Relaxed point defects in Lu2W3O12 (Pbcn)

Each is one defect in a periodic cell, named by the atoms that it adds and removes. Nearby atoms may have rearranged, and its site needn't be the most stable one. Unless it was free, the lattice is the bulk crystal's, which may come from another functional.

One interstitial Ru atom (Lu8O48RuW12, charge +2), loosely relaxed in r2SCAN:
69
Lattice="0 9.9134 0 0 0 10.0153 13.8334 0 0" pbc="T T T"
O 10.224 8.172 0.245
Lu 1.731 2.514 0.281
O 10.794 2.636 0.293
Lu 5.393 7.322 0.328
O 7.383 8.351 0.602
O 11.574 5.516 0.678
O 13.554 3.412 0.879
O 9.096 0.772 1.237
W 11.884 3.854 1.194
W 8.947 8.86 1.253
O 6.4 5.472 1.368
O 12.91 8.598 1.409
O 0.965 0.846 1.598
O 8.578 3.367 1.679
O 2.355 3.615 2.109
O 4.83 8.29 2.211
Ru 10.306 2.204 2.291
W 7.335 4.476 2.505
W 13.538 9.863 2.462
O 12.162 1.116 2.883
O 9.117 8.309 2.92
O 11.508 3.777 3.01
O 6.215 3.531 3.499
O 8.188 5.577 3.586
W 2.002 3.961 3.816
W 4.933 8.79 3.917
O 0.43 9.072 3.878
O 4.976 0.651 4.045
O 1.841 5.713 4.075
O 0.469 3.128 4.249
O 10.07 1.872 4.493
O 6.422 8.094 4.611
Lu 12.28 2.566 4.736
O 3.331 3.323 4.817
Lu 8.498 7.393 4.832
O 3.501 8.189 4.781
Lu 5.282 2.464 5.249
O 10.54 6.744 5.171
Lu 1.493 7.565 5.309
O 7.366 1.679 5.474
O 13.359 6.664 5.639
W 9.004 1.183 5.828
O 9.031 9.331 5.772
O 11.781 4.222 5.983
W 11.801 6.008 6.168
O 12.753 1.2 6.317
O 6.002 4.062 6.614
O 8.003 6.167 6.554
O 1.095 9.219 6.733
O 4.853 1.333 7.125
O 2.144 6.503 7.147
W 13.728 0.322 7.548
O 9.382 1.713 7.501
W 7.009 5.14 7.604
O 11.543 6.42 7.874
O 12.642 9.184 8.475
O 0.724 1.451 8.647
O 5.973 6.189 8.577
O 8.086 4.198 8.692
W 5.057 0.985 8.859
W 1.999 6.069 8.87
O 1.985 4.296 9.052
O 5.023 9.148 9.141
O 6.661 1.606 9.398
Lu 8.696 2.345 9.535
O 0.451 6.706 9.485
Lu 12.216 7.407 9.696
O 3.726 1.747 9.774
O 3.349 6.732 9.831

One interstitial Ru atom (Lu8O48RuW12, charge +4, atomic moments summing to 1.9 μB), loosely relaxed in r2SCAN:
69
Lattice="0 9.9134 0 0 0 10.0153 13.8334 0 0" pbc="T T T"
Lu 1.824 2.528 0.231
Lu 5.354 7.288 0.35
O 10.229 8.09 0.326
O 10.778 2.604 0.376
O 11.605 5.515 0.589
O 7.387 8.333 0.587
O 13.572 3.479 0.827
W 11.919 3.893 1.129
W 8.932 8.769 1.306
O 9.178 0.712 1.352
O 6.486 5.418 1.428
O 12.941 8.592 1.388
O 0.887 0.91 1.566
O 8.712 3.244 1.932
O 2.336 3.644 2.082
O 4.851 8.287 2.217
Ru 10.269 2.14 2.321
W 13.472 9.911 2.408
W 7.321 4.402 2.605
O 11.965 1.155 2.717
O 11.434 3.737 2.927
O 9.015 8.138 2.941
O 6.126 3.48 3.499
W 1.959 3.969 3.786
O 8.077 5.475 3.761
O 0.339 9.182 3.847
W 4.894 8.8 3.923
O 4.938 0.662 4.052
O 1.763 5.708 4.068
O 0.405 3.118 4.162
O 10.031 1.886 4.366
O 6.354 8.099 4.679
O 3.432 8.209 4.736
Lu 12.285 2.64 4.793
O 3.268 3.331 4.812
Lu 8.38 7.342 4.928
O 10.469 6.79 5.163
Lu 5.185 2.442 5.291
Lu 1.459 7.576 5.306
O 7.332 1.675 5.409
O 13.291 6.739 5.601
W 8.961 1.176 5.736
O 8.993 9.341 5.697
O 11.744 4.278 5.956
W 11.748 6.074 6.143
O 12.7 1.254 6.317
O 6.04 3.974 6.676
O 7.993 6.127 6.675
O 1.037 9.258 6.699
O 4.879 1.254 7.134
O 2.113 6.536 7.131
O 9.378 1.698 7.403
W 13.712 0.383 7.534
W 7.018 5.053 7.694
O 11.501 6.482 7.851
O 12.622 9.273 8.493
O 0.733 1.504 8.62
O 5.952 6.057 8.67
O 8.115 4.113 8.795
W 1.985 6.076 8.849
W 5.089 0.91 8.864
O 2.002 4.299 9.015
O 5.027 9.078 9.133
O 6.719 1.5 9.399
Lu 8.711 2.214 9.402
O 0.425 6.684 9.472
Lu 12.241 7.468 9.624
O 3.778 1.698 9.782
O 3.32 6.74 9.823

One interstitial Ru atom (Lu8O48RuW12, atomic moments summing to 1.9 μB), loosely relaxed in r2SCAN:
69
Lattice="0 9.9134 0 0 0 10.0153 13.8334 0 0" pbc="T T T"
O 10.157 8.142 0.027
O 3.779 1.963 0.163
O 10.554 3.186 0.223
Lu 1.612 2.474 0.292
Lu 5.239 7.439 0.29
O 7.297 8.246 0.48
O 13.419 3.25 0.581
O 11.854 5.69 0.876
O 8.929 0.696 0.959
W 11.877 3.934 1.147
W 8.875 8.832 1.051
O 7.708 3.796 1.254
O 12.886 8.593 1.312
O 1.082 0.748 1.551
O 5.614 5.753 1.565
O 2.376 3.444 2.101
O 4.72 8.582 2.126
W 13.799 9.607 2.45
Ru 4.333 3.201 2.481
W 6.652 4.572 2.45
O 9.096 8.309 2.74
O 11.688 3.592 2.881
O 12.651 0.687 3.38
O 6.077 3.131 3.519
O 0.917 8.573 3.538
O 7.571 5.61 3.594
W 4.898 8.897 3.868
W 2.226 3.814 3.981
O 2.013 5.569 4.102
O 4.721 0.735 4.19
O 0.637 2.985 4.193
O 6.494 8.343 4.413
Lu 8.474 7.383 4.635
Lu 12.339 2.457 4.663
O 3.652 8.027 4.784
O 10.497 6.62 5.02
O 10.265 1.832 5.231
Lu 1.621 7.388 5.241
O 3.207 3.265 5.387
Lu 5.248 2.465 5.476
O 13.343 6.822 5.55
O 7.359 1.716 5.756
O 8.967 9.216 5.804
O 12.023 4.277 5.85
W 11.83 6.033 6.046
W 8.96 1.047 6.165
O 13.071 1.344 6.394
O 5.863 4.321 6.457
O 7.927 6.356 6.485
O 1.233 9.14 6.524
O 2.211 6.344 7.083
O 4.634 1.565 7.371
W 0.143 0.259 7.47
W 6.965 5.258 7.493
O 11.521 6.405 7.762
O 9.217 1.324 7.913
O 8.047 4.124 8.344
O 12.82 9.153 8.359
O 1.129 1.212 8.608
O 6.013 6.22 8.646
W 1.959 5.99 8.808
W 4.919 1.122 9.065
O 2 4.228 9.061
O 4.744 9.28 9.202
O 0.373 6.623 9.297
O 6.564 1.603 9.507
Lu 12.175 7.444 9.6
Lu 8.582 2.467 9.7
O 3.224 6.762 9.793

One interstitial Ru atom (Lu8O48RuW12, charge -2), loosely relaxed in r2SCAN:
69
Lattice="0 9.9134 0 0 0 10.0153 13.8334 0 0" pbc="T T T"
O 10.164 8.108 0.157
Lu 1.661 2.5 0.315
Lu 5.213 7.4 0.306
O 10.67 2.838 0.639
O 11.613 5.362 0.625
O 7.334 7.95 0.703
O 8.66 0.607 0.824
O 0.043 3.736 0.956
W 8.848 8.777 1.135
O 12.96 8.517 1.184
O 7.759 3.757 1.297
W 12.163 3.792 1.527
O 1.131 0.829 1.572
O 5.583 5.678 1.655
Ru 11.6 1.507 1.926
O 4.673 8.532 2.116
O 2.566 3.462 2.171
W 13.574 9.814 2.254
W 6.839 4.713 2.476
O 9.139 8.531 2.878
O 12.087 4.344 3.253
O 7.935 5.807 3.346
O 12.321 0.516 3.555
O 6.071 3.617 3.643
O 0.59 8.858 3.618
W 2.075 3.885 3.826
W 4.868 8.868 3.856
O 1.835 5.649 3.975
O 4.922 0.716 4.125
O 0.609 2.994 4.285
O 6.397 8.152 4.426
Lu 12.258 2.498 4.537
Lu 8.524 7.47 4.691
O 3.505 8.163 4.742
O 3.381 3.38 4.946
O 10.417 6.526 5.036
Lu 1.383 7.563 5.086
O 10.185 1.901 5.185
Lu 5.307 2.493 5.364
O 13.298 6.635 5.552
O 7.373 1.758 5.709
O 8.961 9.252 5.892
O 11.859 4.142 6.046
W 11.754 5.911 6.056
W 8.964 1.108 6.178
O 12.899 1.285 6.368
O 7.81 6.297 6.413
O 1.102 9.132 6.621
O 5.902 4.135 6.714
O 2.142 6.363 6.934
O 4.701 1.383 7.155
W 13.767 0.243 7.513
W 7.034 5.203 7.576
O 11.436 6.409 7.729
O 9.262 1.449 7.905
O 12.63 9.071 8.34
O 8.274 4.235 8.409
O 0.818 1.282 8.682
W 1.969 5.975 8.656
O 6.105 6.169 8.743
W 5.043 1.118 8.888
O 2.105 4.217 8.903
O 0.374 6.537 9.198
O 5.14 9.272 9.189
O 6.582 1.896 9.305
O 3.258 6.796 9.609
Lu 12.132 7.182 9.682
Lu 8.764 2.527 9.774
O 3.738 1.813 9.867

One interstitial Ru atom (Lu8O48RuW12, charge -1, atomic moments summing to 0.9 μB), loosely relaxed in r2SCAN:
69
Lattice="0 9.9134 0 0 0 10.0153 13.8334 0 0" pbc="T T T"
O 10.565 3.093 0.116
O 10.156 8.149 0.148
Lu 1.597 2.532 0.285
Lu 5.198 7.401 0.337
O 7.307 8.133 0.688
O 13.378 3.22 0.787
O 8.796 0.698 0.856
O 11.725 5.631 0.941
W 8.862 8.856 1.141
W 11.774 3.866 1.175
Ru 2.941 4.979 1.228
O 7.898 3.708 1.324
O 13.035 8.547 1.39
O 1.198 0.732 1.639
O 5.87 5.768 1.676
O 2.794 3.171 2.061
O 4.595 8.467 2.174
W 7.044 4.725 2.507
W 0.091 9.593 2.542
O 11.418 3.495 2.878
O 9.192 8.547 2.865
O 12.744 0.719 3.387
O 8.221 5.734 3.384
O 6.147 3.702 3.643
W 2.101 4.033 3.612
O 0.978 8.625 3.746
O 0.47 3.329 3.87
W 4.958 8.861 3.874
O 5.017 0.718 4.05
O 2.018 5.744 4.182
O 6.539 8.168 4.305
Lu 12.365 2.505 4.611
O 3.336 3.343 4.727
Lu 8.614 7.465 4.691
O 3.726 8.187 4.961
O 10.309 1.85 5.143
O 10.612 6.763 5.221
Lu 5.268 2.529 5.261
Lu 1.753 7.398 5.535
O 7.418 1.877 5.573
O 12.032 4.298 5.841
O 13.456 6.817 5.847
O 8.911 9.305 5.832
W 8.964 1.156 6.077
W 11.906 6.034 6.214
O 13.013 1.315 6.34
O 7.764 6.297 6.348
O 5.745 4.198 6.639
O 1.232 9.204 6.713
O 4.757 1.289 7.008
O 2.353 6.409 7.411
W 13.791 0.224 7.522
W 6.898 5.248 7.497
O 9.205 1.471 7.815
O 11.524 6.247 7.938
O 12.599 9.027 8.265
O 8.076 4.223 8.35
O 1.486 3.982 8.602
O 6.023 6.248 8.672
W 4.926 1.028 8.764
O 0.707 1.176 8.802
W 1.802 5.7 9.007
O 4.953 9.192 9.111
O 6.442 1.788 9.32
O 0.282 6.514 9.427
O 3.552 1.768 9.593
Lu 8.532 2.487 9.638
Lu 12.175 7.412 9.731
O 3.26 6.532 9.988

One interstitial Ru atom (Lu8O48RuW12, charge +1, atomic moments summing to 0.9 μB), loosely relaxed in r2SCAN:
69
Lattice="0 9.9134 0 0 0 10.0153 13.8334 0 0" pbc="T T T"
O 3.866 2.395 0.006
Ru 3.717 4.587 0.089
O 10.258 8.189 0.145
O 10.617 3.167 0.184
Lu 5.296 7.544 0.269
Lu 1.581 2.461 0.382
O 7.383 8.098 0.546
O 13.463 3.317 0.695
O 8.831 0.693 0.878
O 11.8 5.691 0.98
W 8.91 8.845 1.095
W 11.863 3.932 1.198
O 5.387 5.296 1.251
O 13.026 8.657 1.31
O 7.79 3.641 1.357
O 1.223 0.805 1.733
O 2.384 3.727 2.045
W 6.693 4.621 2.342
O 4.865 8.31 2.253
W 0.039 9.634 2.526
O 9.145 8.479 2.82
O 11.587 3.541 2.907
O 7.605 5.929 3.131
O 12.69 0.7 3.422
O 5.971 3.577 3.576
O 0.914 8.568 3.638
W 2.01 3.888 3.804
W 4.957 8.799 3.97
O 4.845 0.655 4.141
O 0.469 3.093 4.173
O 1.888 5.611 4.191
Lu 8.532 7.394 4.629
O 6.511 8.265 4.625
Lu 12.238 2.442 4.718
O 3.293 3.169 4.797
O 3.655 8.021 4.89
O 10.512 6.618 5.135
O 10.203 1.8 5.175
Lu 5.279 2.438 5.347
Lu 1.615 7.43 5.362
O 7.332 1.669 5.645
O 13.359 6.803 5.71
O 8.975 9.177 5.847
O 12.002 4.254 5.931
W 8.92 1.02 6.129
W 11.835 6.009 6.164
O 7.821 6.165 6.299
O 13.036 1.345 6.449
O 5.762 4.166 6.639
O 1.27 9.227 6.573
O 2.284 6.45 7.225
O 4.584 1.496 7.265
W 0.12 0.266 7.525
W 6.892 5.242 7.494
O 9.186 1.378 7.856
O 11.529 6.347 7.887
O 8.021 4.243 8.443
O 12.841 9.07 8.355
O 5.977 6.352 8.558
O 1.058 1.2 8.728
O 2.063 4.073 8.91
W 2.003 5.929 8.897
W 4.905 1.29 8.995
O 6.575 1.737 9.287
O 4.686 9.484 9.435
O 0.417 6.464 9.502
Lu 8.634 2.5 9.662
Lu 12.238 7.412 9.689
O 3.318 6.658 9.999

One interstitial Ru atom (Lu8O48RuW12, charge +3, atomic moments summing to 1 μB), loosely relaxed in r2SCAN:
69
Lattice="0 9.9134 0 0 0 10.0153 13.8334 0 0" pbc="T T T"
Lu 1.769 2.516 0.261
O 10.769 2.629 0.296
Lu 5.384 7.301 0.334
O 10.228 8.124 0.308
O 11.575 5.511 0.645
O 7.388 8.377 0.579
O 13.541 3.427 0.846
W 11.882 3.862 1.139
O 9.172 0.746 1.348
W 8.94 8.816 1.288
O 6.454 5.448 1.39
O 12.9 8.61 1.405
O 0.905 0.886 1.594
O 8.651 3.317 1.752
O 2.326 3.632 2.095
O 4.852 8.257 2.219
Ru 10.275 2.171 2.299
W 13.486 9.893 2.448
W 7.338 4.43 2.539
O 12.049 1.132 2.848
O 9.034 8.2 2.928
O 11.409 3.706 2.957
O 6.179 3.481 3.472
O 8.139 5.505 3.674
W 1.966 3.958 3.803
W 4.9 8.776 3.922
O 0.375 9.127 3.871
O 4.942 0.639 4.043
O 1.787 5.701 4.082
O 0.425 3.112 4.212
O 10.045 1.883 4.428
O 6.363 8.078 4.672
O 3.442 8.184 4.742
Lu 12.273 2.577 4.776
O 3.293 3.318 4.805
Lu 8.421 7.36 4.881
O 10.484 6.755 5.178
Lu 5.23 2.441 5.251
Lu 1.452 7.57 5.308
O 7.342 1.673 5.424
O 13.305 6.694 5.601
O 9.003 9.335 5.718
W 8.973 1.179 5.771
O 11.755 4.241 5.962
W 11.764 6.03 6.155
O 12.701 1.228 6.345
O 6.007 4.023 6.61
O 7.981 6.159 6.619
O 1.03 9.227 6.723
O 4.87 1.299 7.129
O 2.114 6.526 7.15
O 9.355 1.697 7.452
W 13.696 0.345 7.559
W 6.99 5.096 7.63
O 11.535 6.44 7.867
O 12.604 9.225 8.503
O 0.719 1.464 8.645
O 5.934 6.109 8.615
O 8.079 4.151 8.714
W 5.066 0.941 8.86
W 1.991 6.071 8.869
O 1.994 4.294 9.038
O 5.021 9.105 9.128
O 6.679 1.547 9.413
Lu 8.686 2.294 9.465
O 0.441 6.693 9.501
Lu 12.23 7.43 9.671
O 3.738 1.707 9.774
O 3.339 6.735 9.829
